Relaxed structures from a DFT study of one triplet O2 molecule in hydrogenated amorphous silicon, with 10% H (modelled as H12Si108)

They can include metastable forms, forms that only their symmetry keeps from distorting, and reference structures, such as a clean host or a free molecule. Many lattices were held, and may come from another functional. Learned potentials proposed many of the starting structures, and made any amorphous part.

A cell of the film with one added O2 (12 H, 2 O and 108 Si atoms, net moment 2 μB), relaxed in r2SCAN+rVV10:
122
Lattice="13.2892 -0.4095 0.0703 -0.408 13.0607 -0.1195 0.0644 -0.1199 13.4596" pbc="T T T"
Si 1.004 12.873 -0.019
Si 10.597 8.295 0.424
Si 4.319 8.366 0.4
Si 9.89 10.551 0.355
Si 4.527 11.737 0.453
Si 6.634 12.682 0.47
Si 1.466 3.198 0.795
Si 8.9 6.658 0.801
Si 7.591 10.555 0.774
Si 3.586 0.492 0.878
Si 9.895 2.315 0.923
Si 4.286 6.096 0.983
Si 7.545 1.921 1.178
Si 10.237 4.643 1.444
Si 12.632 4.774 1.448
Si 0.438 1.251 1.661
Si 1.469 9.912 1.937
Si 3.851 10.069 1.97
Si 11.445 1.03 2.167
Si 10.739 11.726 2.206
Si 11.56 8.351 2.53
Si 2.126 4.016 2.899
Si 7.929 7.366 2.861
Si 12.614 10.394 2.858
Si 6.372 3.139 3.019
Si 3.211 6.074 3.023
Si 12.854 6.478 3.027
Si 7.427 9.799 2.98
Si 1.667 7.845 3.128
Si 3.731 0.54 3.219
Si 4.062 2.798 3.661
Si 1.493 0.589 3.767
Si 10.15 4.236 3.788
Si 5.257 10.063 3.849
Si 6.804 5.438 3.87
Si 9.154 11.251 3.922
Si 11.525 2.362 4.119
Si 9.872 7.868 4.078
Si 0.404 3.536 4.532
Si 11.212 6.071 4.715
Si 0.018 11.868 4.693
Si 4.26 12.044 4.652
Si 4.771 6.196 4.817
Si 7.299 2.149 5.015
H 2.98 11.349 5.045
Si 8.806 0.185 5.248
Si 8.308 4.262 5.241
Si 2.275 8.464 5.318
Si 4.72 8.448 5.485
Si 9.893 9.664 5.523
Si 1.349 1.805 5.814
Si 13.124 4.982 5.871
Si 10.862 1.114 5.98
Si 3.584 2.923 6.015
Si 0.863 10.167 6.002
Si 12.75 -0.221 6.564
Si 3.53 5.221 6.605
Si 1.636 6.599 6.57
Si 5.687 2.079 6.802
Si 7.987 10.052 6.828
Si 5.431 -0.202 6.851
Si 11.925 9.388 6.869
Si 11.252 5.591 7.043
Si 7.277 12.302 6.966
Si 8.962 5.147 7.33
Si 6.258 8.562 7.414
Si 1.74 10.965 7.979
Si 10.447 1.767 8.181
Si 11.918 7.472 8.207
Si 11.741 11.26 8.238
H 0.93 12.181 8.302
O 0.691 3.669 8.439
Si 7.447 6.678 8.421
Si 3.885 11.737 8.438
Si 9.457 10.867 8.47
Si 0.834 7.329 8.622
Si 9.126 -0.025 8.865
Si 6.734 2.708 8.864
Si 8.952 3.422 8.915
H 11.701 1.73 8.99
Si 3.881 5.365 8.958
Si 5.266 9.937 9.062
H 3.09 4.172 9.373
Si 6.111 4.93 9.351
O 0.305 3.677 9.607
H 0.799 6.245 9.648
Si 1.582 9.272 9.597
H 3.314 2.409 10.006
H 11.181 5.321 10.032
Si 10.952 6.793 10.23
Si 8.729 7.448 10.336
Si 8.906 9.792 10.426
Si 3.703 9.038 10.474
Si 2.94 12.51 10.542
Si 12.298 11.231 10.572
H 0.856 1.471 10.819
Si 6.24 1.648 10.934
Si 3.805 6.789 10.902
Si 6.687 10.443 10.865
Si 3.941 1.639 11.117
Si 1.124 0.063 11.239
Si 9.409 0.052 11.204
Si 9.082 3.718 11.312
Si 0.069 9.723 11.331
Si 5.788 5.697 11.513
Si 6.8 12.698 11.6
Si 10.249 11.233 11.674
H 11.858 2.034 11.83
H 9.685 4.997 11.781
H 0.367 5.261 11.825
Si 10.385 1.959 12.093
Si 3.457 10.758 12.055
Si 12.114 7.506 12.154
Si 7.565 6.998 12.366
Si 7.185 3.021 12.629
Si 6.392 9.032 12.768
H 0.845 3.57 13.026
Si 0.278 6.251 12.951
Si 2.65 6.771 12.962
Si 1.379 10.445 13.148
Si 5.244 4.202 13.218
Si 3.639 2.465 13.275
